Relaxed structures: amorphous SiO2/HfO2 with an oxide layer of 50% V and 50% Yb

Each slab has the added oxide between SiO2 below and HfO2 above. Learned potentials melted, quenched and relaxed it. DFT then relaxed only its middle, for up to 12 steps.

A slab (Hf24O112Si24V4Yb4), relaxed in r2SCAN:
168
Lattice="10.5 0 0 0 10.5 0 0 0 30" pbc="T T F"
O 3.967 4.629 5.382
O 3.258 1.998 5.618
O 1.226 3.705 5.674
O 4.621 7.228 5.715
Si 2.859 3.557 5.977
O 6.643 5.344 6.045
Si 5.016 5.669 6.129
O 9.648 1.973 6.446
O 9.304 4.615 6.425
O 6.356 9.007 6.38
O 3.869 9.921 6.434
O 8.404 7.239 6.483
Si 4.815 8.59 6.649
O 8.76 9.915 6.607
Si 10.417 3.417 6.656
Si 8.084 5.656 6.81
Si 3.644 0.997 6.864
Si 7.81 8.662 7.012
Si 8.967 0.831 7.394
O 5.014 1.647 7.453
O 2.965 3.715 7.589
O 4.716 5.544 7.707
O 2.458 1.23 8.006
O 7.546 1.38 7.953
O 0.539 3.223 8.175
O 4.599 8.04 8.179
O 8.011 5.58 8.439
O 2.336 6.853 8.363
Si 2.073 2.758 8.541
Si 6.07 1.26 8.6
Si 3.93 6.607 8.605
O 7.625 8.585 8.645
O 9.85 0.458 8.689
O 5.637 10.237 8.968
O 10.43 6.488 9.163
O 0.984 8.976 9.254
Si 1.24 7.41 9.395
Si 8.925 6.092 9.708
O 6.043 2.264 9.843
Si 6.57 9.153 9.777
Si 0.237 10.274 9.873
O 2.354 3.115 10.076
O 4.035 6.005 10.102
O 5.691 7.991 10.5
O 8.543 7.419 10.595
O 1.104 0.815 10.694
O 8.696 4.913 10.814
O 1.938 7.297 10.872
O 7.264 9.939 11.031
O 10.091 9.5 11.251
Si 5.721 2.623 11.37
O 4.517 3.699 11.43
Si 3.065 6.28 11.359
Si 2.929 3.459 11.53
Si 9.421 8.09 11.801
O 2.392 4.944 12.002
O 6.512 6.039 12.025
Si 5.647 7.396 12.008
O 5.119 1.302 12.097
O 6.968 3.382 12.056
Si 7.658 4.859 12.077
O 10.406 7.007 12.396
O 4.071 6.977 12.477
O 2.678 2.294 12.644
Yb 1.063 0.229 12.733
Si 7.258 9.676 12.671
O 8.464 8.615 12.982
O 5.976 8.658 12.984
Si 3.889 1.206 13.18
O 3.066 10.35 13.163
O 7.503 0.521 13.471
O 8.394 5.043 13.492
Yb 10.24 5.961 14.15
O 0.838 8.836 14.319
O 10.287 0.771 14.408
O 0.406 3.804 14.452
O 4.491 1.739 14.565
Yb 3.653 6.751 14.776
O 5.31 5.746 14.97
Hf 8.316 1.163 15.227
Yb 7.2 5.025 15.399
O 1.796 5.75 15.382
V 0.265 9.832 15.536
O 8.142 3.093 15.8
O 8.995 6.399 15.778
O 8.909 9.74 15.793
V 1.192 4.144 15.885
O 6.546 0.746 15.991
Si 5.13 1.486 16.049
O 1.637 0.383 16.098
O 3.756 8.374 16.052
O 2.317 2.917 16.425
O 4.128 0.464 16.839
O 5.191 2.938 16.78
O 10.406 4.325 17.012
O 0.286 9.036 17.181
O 8.949 1.275 17.388
V 2.253 1.371 17.43
O 7.54 4.974 17.513
V 4.008 9.124 17.545
Hf 9.059 6.299 17.754
Hf 8.606 3.256 17.87
Hf 8.874 9.783 17.867
O 5.51 8.758 18.098
O 7.978 7.917 18.189
O 0.897 1.627 18.386
O 2.688 10.203 18.48
O 3.097 7.815 18.645
O 3.459 2.113 18.734
Hf 5.019 3.378 18.739
O 0.159 7.019 18.801
O 6.929 2.646 18.855
O 4.59 5.199 19.148
Hf 1.298 8.775 19.224
O 9.409 4.731 19.271
O 10.103 9.925 19.434
O 7.535 10.202 19.355
Hf 6.837 8.384 19.951
O 1.968 5.071 20.171
Hf 3.491 6.447 20.2
Hf 3.427 0.834 20.372
Hf 0.181 1.113 20.397
Hf 6.821 1.262 20.354
Hf 0.243 5.803 20.393
O 5.22 10.411 20.374
O 8.801 1.964 20.685
O 5.11 2.455 20.691
O 1.732 10.196 20.686
O 1.75 2.232 20.846
O 1.638 7.52 20.8
O 5.165 7.553 20.75
O 8.456 7.716 20.799
O 3.439 1.098 22.417
O 6.936 1.1 22.416
O 10.435 1.098 22.413
O 3.439 6.348 22.416
O 6.932 6.349 22.417
O 10.437 6.347 22.413
O 3.44 3.625 22.608
O 6.934 3.626 22.61
O 10.439 3.623 22.608
O 3.44 8.875 22.609
O 6.935 8.877 22.607
O 10.437 8.875 22.608
Hf 1.689 2.509 22.896
Hf 5.187 2.508 22.9
Hf 8.686 2.509 22.897
Hf 1.687 7.761 22.894
Hf 5.188 7.758 22.898
Hf 8.686 7.76 22.897
Hf 3.439 5.095 23.999
Hf 6.936 5.094 24.001
Hf 10.439 5.095 23.996
Hf 3.44 10.344 24
Hf 6.938 10.346 23.999
Hf 10.438 10.348 23.997
O 1.684 1.14 24.37
O 5.191 1.139 24.375
O 8.69 1.139 24.372
O 1.69 3.947 24.423
O 5.186 3.944 24.431
O 8.687 3.945 24.423
O 1.685 6.389 24.366
O 5.187 6.388 24.373
O 8.689 6.386 24.367
O 1.69 9.199 24.421
O 5.188 9.196 24.427
O 8.687 9.197 24.423

A slab (Hf24O112Si24V4Yb4), relaxed in r2SCAN:
168
Lattice="10.5 0 0 0 10.5 0 0 0 30" pbc="T T F"
O 2.502 4.258 5.24
O 5.231 5.897 5.462
O 10.445 3.09 5.658
Si 3.899 4.96 5.889
O 7.493 2.953 6.084
O 7.966 6.501 6.119
O 4.702 3.563 6.217
Si 1.437 3.488 6.253
Si 9.06 3.06 6.599
Si 6.396 6.218 6.606
O 0.376 6.528 6.631
O 2.119 2.193 6.917
O 3.147 6.063 6.862
Si 6.14 3.351 6.966
Si 9.309 6.097 7.002
O 9.16 4.525 7.243
O 6.425 4.864 7.543
O 5.918 7.503 7.462
O 9.197 1.808 7.632
O 1.319 4.409 7.613
Si 1.668 5.991 7.552
O 5.834 2.175 8.036
O 5.696 10.062 8.2
O 3.481 0.656 8.282
O 9.209 6.753 8.45
Si 2.323 1.757 8.469
Si 6.169 8.598 8.621
Si 5.029 0.92 8.7
O 7.749 8.847 8.812
O 0.892 1.212 8.991
O 1.892 6.64 9.032
Si 9.854 1.72 9.114
Si 8.87 7.87 9.544
O 2.939 2.753 9.632
O 5.074 8.149 9.797
O 10.046 3.236 9.851
O 8.965 0.821 10.143
O 6.369 5.326 10.085
O 10.37 8.254 10.087
O 5.064 1.289 10.266
Si 1.098 7.163 10.333
Si 3.969 2.334 10.842
O 8.099 7.199 10.813
O 0.453 5.764 10.885
Si 3.999 7.821 11.001
O 2.36 7.996 10.999
Si 10.258 4.265 11.132
Si 7.548 5.743 11.147
Si 5.259 5.129 11.287
O 4.12 6.227 11.318
O 4.683 3.663 11.399
O 8.684 4.692 11.526
O 6.957 10.118 11.457
Si 8.215 0.69 11.612
O 3.327 1.562 12.06
O 7.689 2.062 12.207
O 4.565 8.738 12.219
O 6.475 5.44 12.421
O 0.342 3.647 12.46
O 0.952 0.783 12.685
O 9.107 10.368 12.722
V 6.136 9.306 12.792
O 6.987 8.02 13.206
Si 2.44 1.008 13.253
Yb 7.307 3.626 13.528
Si 10.254 0.414 13.725
O 2.974 10.167 13.952
O 6.035 10.253 14.337
O 2.364 2.158 14.412
O 5.466 3.766 14.411
O 9.758 1.655 14.634
Yb 0.152 3.716 14.565
O 0.379 9.924 14.877
O 8.563 4.173 15.1
O 0.518 5.644 15.142
O 2.563 7.3 15.061
Hf 2.211 9.166 15.458
Si 5.101 3.979 15.949
V 5.815 9.518 15.937
Si 2.505 2.243 16.047
Si 1.49 6.51 16.037
O 4.239 9.004 16.115
O 6.804 8.054 16.247
O 4.859 5.611 16.339
O 1.103 2.91 16.434
O 3.781 3.134 16.358
O 0.776 7.918 16.624
O 2.451 0.709 16.763
Yb 10.307 1.088 16.756
O 6.281 3.495 16.907
Hf 8.138 4.061 17.122
V 5.762 6.843 17.222
O 6.061 0.018 17.258
O 2.095 5.686 17.299
O 8.949 2.386 17.413
Yb 9.293 7.874 17.44
O 9.227 9.973 17.558
O 9.4 5.681 17.852
O 6.981 5.965 17.852
O 5.137 7.711 18.56
O 3.011 2.892 18.944
Hf 2.727 0.645 18.995
Hf 2.176 4.743 19.005
O 0.649 0.784 19.052
O 7.632 8.74 19.198
O 0.447 3.678 19.32
O 7.877 3.907 19.287
O 10.459 8.431 19.254
O 3.676 9.438 19.33
Hf 5.796 10.029 19.292
O 4.703 1.185 19.647
Hf 9.191 10.248 19.584
O 7.311 0.779 19.764
Hf 9.506 5.019 19.754
O 3.44 5.926 19.894
O 0.851 6.149 20.147
Hf 4.116 7.588 20.553
Hf 7.636 2.556 20.725
Hf 0.637 2.28 20.769
Hf 3.949 2.672 20.802
V 0.41 7.711 20.784
O 2.387 1.189 20.916
O 9.387 1.311 20.883
O 5.793 6.545 20.924
O 9.048 6.569 20.889
Hf 7.368 7.617 20.873
O 2.013 8.36 21.102
O 5.759 9.11 21.143
O 5.79 3.37 21.224
O 9.3 3.726 21.34
O 2.24 3.768 21.265
O 9.334 9.044 21.294
O 0.487 2.532 22.885
O 3.985 2.532 22.886
O 7.487 2.534 22.884
O 0.488 7.782 22.887
O 3.986 7.782 22.888
O 7.49 7.783 22.887
O 0.493 5.059 23.082
O 3.991 5.059 23.081
O 7.492 5.061 23.079
O 0.491 10.308 23.081
O 3.99 10.308 23.082
O 7.491 10.309 23.079
Hf 2.241 3.944 23.371
Hf 5.742 3.945 23.369
Hf 9.242 3.946 23.369
Hf 2.24 9.194 23.373
Hf 5.741 9.196 23.371
Hf 9.241 9.195 23.372
Hf 0.491 1.281 24.469
Hf 3.992 1.281 24.47
Hf 7.492 1.282 24.468
Hf 0.493 6.53 24.472
Hf 3.993 6.529 24.472
Hf 7.493 6.53 24.471
O 2.237 2.574 24.844
O 5.739 2.575 24.84
O 9.238 2.575 24.841
O 2.238 7.824 24.847
O 5.739 7.825 24.843
O 9.241 7.825 24.845
O 2.242 0.133 24.896
O 5.743 0.134 24.894
O 9.241 0.133 24.895
O 2.244 5.382 24.896
O 5.744 5.384 24.895
O 9.242 5.384 24.895

A slab (Hf24O112Si24V4Yb4), relaxed in r2SCAN:
168
Lattice="10.5 0 0 0 10.5 0 0 0 29" pbc="T T F"
O 4.016 4.548 5.083
O 1.372 5.433 5.203
O 9.2 5.596 5.155
O 5.059 8.904 5.164
O 6.581 5.103 5.289
O 3.246 7.139 5.263
O 7.426 7.683 5.329
O 5.934 2.507 5.447
O 7.062 10.428 5.401
O 2.529 9.743 5.542
O 8.515 2.015 5.55
O 0.161 3.307 5.723
Si 2.9 5.617 5.671
Si 7.759 6.128 5.738
Si 5.436 4.038 5.755
Si 3.629 8.592 5.835
Si 6.535 8.962 5.83
O 0.315 0.647 5.853
Si 0.003 4.905 5.876
Si 7.073 1.446 5.981
Si 9.963 1.967 6.253
Si 1.467 10.311 6.626
O 2.956 5.472 7.296
O 7.894 6.068 7.349
O 0.84 8.974 7.345
O 5.168 4.098 7.37
O 10.377 5.223 7.475
O 3.792 8.636 7.471
O 6.391 8.9 7.469
O 7.075 1.338 7.599
O 2.117 0.875 7.7
O 5.305 6.587 7.83
O 9.82 1.981 7.873
Si 4.356 5.309 8.094
O 9 9.964 8.087
O 4.625 1.343 8.179
Si 5.158 8.145 8.212
Si 8.51 1.003 8.31
Si 9.157 5.873 8.328
Si 10.169 8.909 8.534
O 9.637 7.395 8.72
Si 3.323 0.887 8.754
O 4.265 4.968 9.656
O 8.773 5.052 9.66
O 8.142 1.297 9.816
O 5.018 8.458 9.777
O 0.138 9.432 10.01
O 3.045 0.53 10.286
O 6.599 4.299 10.992
Si 5.104 4.977 11.047
Si 8.195 4.565 11.073
Si 8.377 1.514 11.338
Si 4.767 7.975 11.316
O 5.438 6.495 11.45
O 8.937 3.093 11.51
O 1.366 5.024 11.536
Si 10.495 9.702 11.614
Si 2.587 0.87 11.814
O 2.182 2.433 11.806
O 3.234 7.931 11.793
O 9.372 0.391 11.914
O 6.979 1.573 12.119
O 4.103 4.26 12.095
O 1.347 10.41 12.127
O 5.631 8.899 12.319
O 8.712 5.433 12.354
V 2.324 4.123 12.461
O 10.271 8.363 12.479
O 3.652 0.534 13.021
Yb 9.581 3.791 13.567
Yb 2.424 7.505 13.614
Si 6.861 1.521 13.726
Yb 9.137 7.117 13.798
O 1.081 3.441 13.907
O 2.569 5.304 13.925
O 7.023 0.005 14.157
Hf 5.898 8.905 14.219
O 5.576 2.281 14.346
O 8.026 2.582 14.379
O 7.39 7.796 14.538
Si 3.315 0.457 14.633
O 4.368 7.364 14.627
O 2.274 9.641 14.718
O 9.247 5.273 15.04
O 0.604 7.662 15.102
O 2.943 1.93 15.178
O 5.945 5.204 15.19
Hf 2.317 3.881 15.456
O 4.626 10.369 15.521
O 9.698 10.475 15.545
Hf 6.497 3.421 15.683
Si 4.79 6.216 15.745
V 1.262 8.837 16.199
O 3.638 5.192 16.291
O 7.166 1.155 16.494
O 0.92 4.765 16.646
O 1.54 0.299 16.764
V 8.85 0.649 16.765
O 2.656 8.15 16.896
Hf 9.28 5.189 17.035
O 5.425 7.124 16.963
O 5.344 2.799 17.232
Hf 5.374 0.706 17.308
O 7.72 3.973 17.285
O 9.728 1.967 17.576
O 2.335 2.798 17.6
O 0.301 8.779 17.648
O 8.357 6.774 17.667
O 8.609 9.968 18.003
V 2.088 1.093 18.081
O 6.093 9.459 18.267
O 3.568 0.197 18.409
Hf 6.66 7.387 18.425
Hf 1.625 4.459 18.546
O 10.153 4.461 18.747
Hf 6.483 3.461 18.957
Yb 3.076 8.391 18.981
O 6.189 1.406 19.132
O 6.075 5.536 19.081
O 2.849 5.98 19.122
O 0.869 0.646 19.267
Hf 9.953 2.429 19.525
Hf 10.118 9.43 19.494
Hf 7.194 10.349 19.78
O 1.342 3.123 20.043
O 8.172 3.171 20.039
O 4.874 7.675 20
O 8.266 8.5 20.033
O 8.932 0.678 20.052
O 4.78 3.606 20.059
O 1.296 8.429 20.083
Hf 4.393 5.597 20.233
O 3.134 4.479 21.709
O 6.636 4.481 21.708
O 10.134 4.479 21.707
O 3.132 9.732 21.721
O 6.635 9.73 21.718
O 10.132 9.731 21.723
O 3.134 1.951 21.908
O 6.631 1.952 21.909
O 10.132 1.952 21.909
O 3.134 7.205 21.913
O 6.632 7.204 21.912
O 10.133 7.204 21.913
Hf 1.383 3.066 22.19
Hf 4.883 3.065 22.192
Hf 8.382 3.066 22.19
Hf 1.383 8.319 22.205
Hf 4.884 8.317 22.203
Hf 8.383 8.318 22.204
Hf 3.133 0.482 23.303
Hf 6.633 0.48 23.302
Hf 10.132 0.484 23.304
Hf 3.133 5.727 23.295
Hf 6.632 5.727 23.295
Hf 10.132 5.726 23.295
O 1.383 1.627 23.72
O 4.881 1.625 23.723
O 8.381 1.627 23.721
O 1.383 4.431 23.665
O 4.884 4.431 23.665
O 8.385 4.432 23.665
O 1.383 6.871 23.724
O 4.881 6.871 23.725
O 8.381 6.872 23.723
O 1.384 9.685 23.68
O 4.887 9.683 23.677
O 8.381 9.685 23.679

A slab (Hf24O112Si24V4Yb4), relaxed in r2SCAN:
168
Lattice="10.5 0 0 0 10.5 0 0 0 30" pbc="T T F"
O 6.726 3.791 5.32
O 4.233 2.712 5.39
O 1.91 1.123 5.779
O 9.252 4.657 5.816
Si 5.255 3.833 6.005
O 4.84 5.424 5.984
O 0.233 6.815 6.133
O 0.331 9.541 6.155
Si 3.357 1.663 6.306
Si 7.985 3.82 6.348
O 4.16 0.255 6.534
O 8.543 8.26 6.608
O 8.288 2.269 6.666
Si 10.364 5.351 6.771
Si 10.164 8.204 6.768
Si 1.011 0.326 6.881
O 1.026 4.237 6.914
O 6.202 9.382 7.008
O 4.175 7.852 7.14
Si 4.406 6.244 7.349
Si 4.647 9.438 7.387
O 10.489 1.35 7.586
O 2.946 2.609 7.587
O 5.408 3.419 7.602
O 7.623 4.59 7.738
O 3.037 5.492 7.74
Si 7.622 9.087 7.661
Si 8.918 1.454 7.904
Si 2.288 4.052 7.915
O 8.337 10.475 7.998
O 1.908 10.267 8.105
O 9.9 5.67 8.303
O 10.433 8.205 8.382
Si 6.268 4.406 8.591
O 5.475 5.844 8.558
O 4.267 9.809 8.928
O 7.386 8.302 9.047
O 8.599 2.178 9.302
Si 10.288 6.881 9.309
Si 2.768 10.224 9.438
O 2.139 4.161 9.567
O 6.662 3.779 10.053
O 2.719 1.16 10.154
O 1.082 6.458 10.178
O 3.707 6.342 10.441
O 9.072 7.092 10.433
O 2.179 9.105 10.437
Si 2.313 5.472 10.549
Si 7.801 2.708 10.576
Si 7.665 7.917 10.567
O 6.32 7.154 11.105
O 7.041 1.399 11.296
Si 4.756 7 11.528
O 7.794 9.248 11.497
O 8.976 3.213 11.579
Si 2.544 1.553 11.729
O 9.53 0.682 11.908
O 1.101 2.275 11.961
O 4.11 8.419 12.035
Si 2.552 9.027 12.026
Si 7.998 0.225 12.107
O 2.323 5.002 12.141
O 3.85 2.335 12.207
Si 10.039 2.191 12.392
O 2.626 0.091 12.517
O 4.733 5.933 12.767
O 1.519 8.184 12.88
Yb 5.347 1.287 13.201
Si 3.375 5.258 13.352
O 7.397 0.428 13.593
O 9.752 2.377 13.934
O 6.246 2.813 14.403
O 3.847 4.074 14.383
O 2.761 6.308 14.475
O 4.265 0.382 14.745
Yb 1.119 7.697 14.847
Yb 8.226 1.939 15.216
Si 5.188 3.674 15.275
O 9.97 6.378 15.44
O 1.951 1.911 15.533
O 1.83 9.594 15.467
V 2.838 0.435 15.678
O 5.669 5.109 15.857
O 8.574 3.996 16.072
Hf 3.802 6.194 16.247
O 9.261 0.335 16.384
O 4.653 2.724 16.47
V 9.775 5.096 16.566
O 5.071 7.519 16.58
O 0.762 4.295 16.754
O 6.837 0.967 16.923
O 2.164 7.287 16.882
O 7.715 8.597 16.879
Yb 6.87 6.601 17.028
Hf 2.235 2.898 17.291
O 3.314 0.706 17.355
V 8.065 10.183 17.368
O 3.304 4.671 17.476
Hf 5.163 1.477 17.99
O 8.999 5.891 18.016
V 2.174 7.955 18.521
O 3.607 8.866 18.556
O 0.984 9.203 18.628
O 0.95 2.546 18.748
O 5.888 5.837 18.763
O 3.505 2.584 19.007
O 5.986 3.023 19.055
O 8.473 10.139 19.061
O 5.68 10.273 19.072
O 0.862 6.632 19.189
Hf 4.242 4.504 19.307
O 3.43 6.391 19.488
Hf 9.447 6.38 19.986
O 7.835 7.673 20.156
O 2.506 0.504 20.413
Hf 4.027 9.703 20.363
Hf 1.756 2.399 20.473
O 7.931 5.019 20.565
Hf 6.339 6.511 20.573
Hf 0.799 9.772 20.581
Hf 7.047 10.213 20.577
Hf 7.023 3.243 20.721
O 2.676 4.272 20.696
O 2.386 8.37 20.727
O 7.809 1.461 20.809
Hf 1.905 6.141 20.793
O 0.171 1.131 21.111
O 5.377 4.623 21.114
O 0.08 5.036 21.062
O 10.283 8.079 21.116
O 5.315 8.255 21.1
O 5.206 0.782 21.172
O 1.265 2.896 22.731
O 6.515 2.899 22.73
O 1.263 6.386 22.732
O 6.514 6.389 22.732
O 1.261 9.887 22.729
O 6.511 9.892 22.727
O 3.987 2.889 22.931
O 9.236 2.89 22.925
O 3.985 6.387 22.932
O 9.235 6.389 22.928
O 3.983 9.885 22.925
O 9.234 9.89 22.919
Hf 5.097 1.137 23.212
Hf 10.349 1.14 23.211
Hf 5.102 4.639 23.219
Hf 10.352 4.64 23.215
Hf 5.097 8.137 23.215
Hf 10.348 8.139 23.212
Hf 2.513 2.886 24.318
Hf 7.763 2.888 24.315
Hf 2.511 6.384 24.32
Hf 7.763 6.389 24.317
Hf 2.51 9.883 24.316
Hf 7.762 9.889 24.311
O 1.215 1.14 24.685
O 3.655 1.131 24.738
O 6.466 1.143 24.684
O 8.907 1.137 24.736
O 1.218 4.639 24.693
O 3.661 4.635 24.744
O 6.469 4.642 24.694
O 8.911 4.637 24.738
O 1.214 8.136 24.688
O 3.656 8.136 24.742
O 6.467 8.143 24.686
O 8.907 8.142 24.737

A slab (Hf24O112Si24V4Yb4), relaxed in r2SCAN:
168
Lattice="10.5 0 0 0 10.5 0 0 0 30" pbc="T T F"
O 2.177 1.953 5.153
O 4.917 3.121 5.415
O 10.025 1.533 5.571
O 7.594 2.522 5.667
O 1.139 9.95 5.673
O 7.888 10.375 5.8
Si 1.027 1.058 5.931
Si 3.613 2.255 5.926
O 4.228 0.771 6.1
Si 8.544 1.323 6.216
O 7.317 7.693 6.197
Si 6.32 3.353 6.252
O 6.665 4.953 6.259
O 0.892 7.412 6.412
O 9.104 5.886 6.532
O 3.289 8.769 6.551
Si 1.653 8.799 6.72
O 0.946 4.78 6.754
Si 7.544 6.204 6.84
Si 7.343 9.203 6.8
Si 0.102 6.146 7.061
Si 4.272 9.977 7.069
O 3.107 3.1 7.226
O 5.803 9.532 7.192
O 1.308 1.248 7.537
O 6.145 2.661 7.73
Si 2.081 4.221 7.761
O 8.712 1.345 7.86
O 3.034 5.487 8.117
O 8.376 9.32 8.08
O 1.35 9.315 8.262
O 7.179 6.339 8.418
O 3.615 0.023 8.454
Si 2.012 0.276 8.648
O 10.498 6.438 8.641
Si 8.544 0.18 8.984
O 1.47 3.771 9.19
O 4.879 4.206 9.325
Si 5.867 2.964 9.356
Si 4.012 5.546 9.456
O 7.216 0.37 9.901
O 5.185 6.59 9.889
Si 6.821 6.763 9.887
O 9.739 10.395 10.011
O 6.969 8.321 10.123
O 1.71 0.728 10.183
O 7.25 3.336 10.202
Si 9.807 6.397 10.153
O 5.052 1.97 10.414
Si 1.638 4.546 10.625
O 2.881 5.61 10.603
O 8.212 6.098 10.556
O 10.05 7.87 10.765
O 0.222 5.313 10.911
Si 6.947 9.661 10.973
Si 9.685 9.333 11.254
Si 1.675 0.237 11.727
Si 7.817 3.041 11.726
O 5.566 9.735 11.702
O 1.941 3.548 11.803
O 2.92 9.739 11.887
Si 5.212 2.089 12.045
O 9.338 2.804 11.984
O 8.239 9.525 11.965
O 0.379 9.801 12.241
O 6.815 1.904 12.338
O 4.862 3.597 12.579
O 5.526 6.253 12.646
Si 4.305 9.933 12.676
O 7.368 4.367 12.796
O 4.385 1.048 12.96
O 1.43 1.257 12.963
Yb 0.525 3.272 13.209
Si 5.747 4.772 13.212
O 9.909 5.354 13.393
O 4.41 8.851 13.828
V 8.46 5.271 14.12
V 0.342 0.227 14.334
O 7.841 6.866 14.405
Hf 5.61 7.374 14.367
O 9.535 9.691 14.66
O 5.803 4.991 14.821
O 10.265 1.823 14.878
O 1.216 4.106 15.196
O 8.751 4.199 15.449
O 1.505 10.289 15.384
O 6.475 8.755 15.519
O 1.776 7.699 15.73
O 4.591 6.926 15.984
Yb 8.556 8.411 16.098
Hf 10.371 3.238 16.352
O 9.926 6.485 16.364
Yb 2.068 5.627 16.508
Hf 5.543 5.181 17.02
O 6.299 3.283 17.099
O 7.45 6.19 17.05
V 1.653 8.609 17.102
Hf 5.351 8.628 17.234
O 10.435 9.27 17.322
O 3.273 9.269 17.449
O 3.697 4.607 17.471
V 9.001 5.743 17.581
O 0.306 1.899 17.756
O 0.823 4.479 17.756
O 7.307 8.962 17.83
O 8.956 3.979 18.171
O 1.771 7.193 18.208
O 5.299 7.008 18.324
O 7.906 1.046 18.36
Hf 7.212 2.885 18.729
Hf 10.256 0.23 18.814
O 5.19 9.998 18.834
O 9.3 6.772 18.889
O 5.952 4.689 19.104
O 1.563 10.199 19.277
Hf 0.454 3.359 19.425
Yb 4.065 3.553 19.381
Hf 7.118 10.105 19.512
O 5.66 2.027 19.829
O 2.198 2.495 19.821
Hf 3.433 9.927 19.768
O 9.056 9.563 19.922
O 9.571 1.94 19.966
Hf 5.757 6.525 20.204
Hf 1.915 6.904 20.297
O 3.572 8.118 20.351
O 0.777 5.175 20.461
O 3.873 5.43 20.546
O 6.915 8.234 20.453
Hf 8.925 7.617 20.642
O 7.571 5.774 20.707
O 0.413 7.916 20.817
O 7.496 3.077 21.408
O 3.783 0.404 21.566
O 3.991 2.99 21.605
O 0.435 3.074 21.614
O 7.361 0.508 21.651
O 0.478 0.646 21.83
Hf 5.796 2.081 21.93
Hf 2.158 2.044 21.985
Hf 9.231 2.016 21.984
O 2.188 6.455 22.332
O 5.689 6.454 22.326
O 9.202 6.451 22.331
Hf 0.459 4.918 22.53
Hf 3.959 4.921 22.529
Hf 7.464 4.919 22.529
O 2.208 3.932 23.027
O 5.709 3.935 23.026
O 9.208 3.928 23.036
O 2.192 9.026 23.009
O 5.698 9.027 22.997
O 9.192 9.022 23.011
Hf 3.939 10.127 23.546
Hf 0.438 10.124 23.556
Hf 7.441 10.126 23.557
O 2.198 0.962 23.711
O 5.697 0.962 23.713
O 9.199 0.958 23.729
Hf 2.195 7.358 24.137
Hf 5.696 7.363 24.132
Hf 9.198 7.354 24.139
O 0.449 6.103 24.276
O 3.949 6.107 24.27
O 7.449 6.109 24.267
O 3.951 8.549 24.849
O 0.444 8.544 24.857
O 7.438 8.547 24.857
